Relaxed crystal structures

Cu6ZnO8 (Fm-3m), relaxed in r2SCAN:
{"group": "Fm-3m", "cell": {"a": 9.012}, "sites": [["Cu", "24d", 0, 0.25, 0.25], ["Zn", "4a", 0, 0, 0], ["O", "32f", 0.1417, 0.1417, 0.1417]]}

Cu6RhO8 (P-1), relaxed in r2SCAN:
{"group": "P-1", "cell": {"a": 5.818, "b": 6.298, "c": 6.426, "alpha": 54.98, "beta": 56.32, "gamma": 65.89}, "sites": [["Rh", "1a", 0, 0, 0], ["Cu", "1b", 0, 0, 0.5], ["Cu", "1c", 0, 0.5, 0], ["Cu", "1d", 0.5, 0, 0], ["Cu", "1e", 0.5, 0.5, 0], ["Cu", "1f", 0.5, 0, 0.5], ["Cu", "1g", 0, 0.5, 0.5], ["O", "2i", 0.2729, 0.7375, 0.1737], ["O", "2i", 0.8388, 0.1754, 0.241], ["O", "2i", 0.352, 0.1683, 0.7318], ["O", "2i", 0.1615, 0.3327, 0.2625]]}

Cu6PtO8 (Immm), relaxed in r2SCAN:
{"group": "Immm", "cell": {"a": 5.65, "b": 5.859, "c": 10.323}, "sites": [["Cu", "2a", 0, 0, 0], ["Cu", "2d", 0.5, 0, 0.5], ["Cu", "8k", 0.25, 0.25, 0.25], ["Pt", "2b", 0, 0.5, 0.5], ["O", "8l", 0, 0.251, 0.1259], ["O", "8l", 0, 0.2606, 0.3677]]}

Cu6PdO8 (Immm), relaxed in r2SCAN:
{"group": "Immm", "cell": {"a": 5.608, "b": 5.882, "c": 10.306}, "sites": [["Cu", "2a", 0, 0, 0], ["Cu", "2d", 0.5, 0, 0.5], ["Cu", "8k", 0.25, 0.25, 0.25], ["Pd", "2b", 0, 0.5, 0.5], ["O", "8l", 0, 0.2503, 0.1252], ["O", "8l", 0, 0.2584, 0.3667]]}

Cu6IrO8 (Immm), relaxed in r2SCAN:
{"group": "Immm", "cell": {"a": 5.698, "b": 5.83, "c": 10.327}, "sites": [["Cu", "2a", 0, 0, 0], ["Cu", "2d", 0.5, 0, 0.5], ["Cu", "8k", 0.25, 0.25, 0.25], ["Ir", "2b", 0, 0.5, 0.5], ["O", "8l", 0, 0.2514, 0.1263], ["O", "8l", 0, 0.268, 0.3703]]}

Cu6PtO8 (Immm), relaxed in r2SCAN+U:
{"group": "Immm", "cell": {"a": 5.701, "b": 5.839, "c": 10.375}, "sites": [["Cu", "2a", 0, 0, 0], ["Cu", "2d", 0.5, 0, 0.5], ["Cu", "8k", 0.25, 0.25, 0.25], ["Pt", "2b", 0, 0.5, 0.5], ["O", "8l", 0, 0.2507, 0.1258], ["O", "8l", 0, 0.2637, 0.3693]]}

Cu6PtO8 (Pmmm), relaxed in r2SCAN:
{"group": "Pmmm", "cell": {"a": 2.824, "b": 5.85, "c": 10.381}, "sites": [["Pt", "1a", 0, 0, 0], ["Cu", "1c", 0, 0, 0.5], ["Cu", "1g", 0, 0.5, 0.5], ["Cu", "4v", 0.5, 0.2414, 0.2515], ["O", "4u", 0, 0.2361, 0.1343], ["O", "4u", 0, 0.2508, 0.3768]]}

Cu6AuO8 (P2/m), relaxed in r2SCAN:
{"group": "P2/m", "cell": {"a": 5.862, "b": 2.871, "c": 10.378, "beta": 93.5}, "sites": [["Cu", "1a", 0, 0, 0], ["Cu", "1d", 0.5, 0, 0], ["Cu", "2n", 0.2396, 0.5, 0.2481], ["Cu", "2n", 0.2441, 0.5, 0.7542], ["Au", "1c", 0, 0, 0.5], ["O", "2m", 0.224, 0, 0.3629], ["O", "2m", 0.2388, 0, 0.8786], ["O", "2m", 0.2524, 0, 0.6378], ["O", "2m", 0.2646, 0, 0.1244]]}

Cu6PtO8 (P-1), relaxed in r2SCAN:
{"group": "P-1", "cell": {"a": 5.922, "b": 6.259, "c": 6.4, "alpha": 55.77, "beta": 56.35, "gamma": 65.61}, "sites": [["Pt", "1a", 0, 0, 0], ["Cu", "1b", 0, 0, 0.5], ["Cu", "1c", 0, 0.5, 0], ["Cu", "1d", 0.5, 0, 0], ["Cu", "1e", 0.5, 0.5, 0], ["Cu", "1f", 0.5, 0, 0.5], ["Cu", "1g", 0, 0.5, 0.5], ["O", "2i", 0.2624, 0.7409, 0.1776], ["O", "2i", 0.8296, 0.1754, 0.2488], ["O", "2i", 0.3421, 0.1726, 0.7355], ["O", "2i", 0.1679, 0.3278, 0.2574]]}

Cu6PtO8 (P-1), relaxed in r2SCAN+U:
{"group": "P-1", "cell": {"a": 5.936, "b": 6.228, "c": 6.371, "alpha": 56.14, "beta": 56.56, "gamma": 65.22}, "sites": [["Pt", "1a", 0, 0, 0], ["Cu", "1b", 0, 0, 0.5], ["Cu", "1c", 0, 0.5, 0], ["Cu", "1d", 0.5, 0, 0], ["Cu", "1e", 0.5, 0.5, 0], ["Cu", "1f", 0.5, 0, 0.5], ["Cu", "1g", 0, 0.5, 0.5], ["O", "2i", 0.2599, 0.7429, 0.1813], ["O", "2i", 0.825, 0.1793, 0.2486], ["O", "2i", 0.3347, 0.1769, 0.7381], ["O", "2i", 0.1741, 0.3231, 0.2556]]}
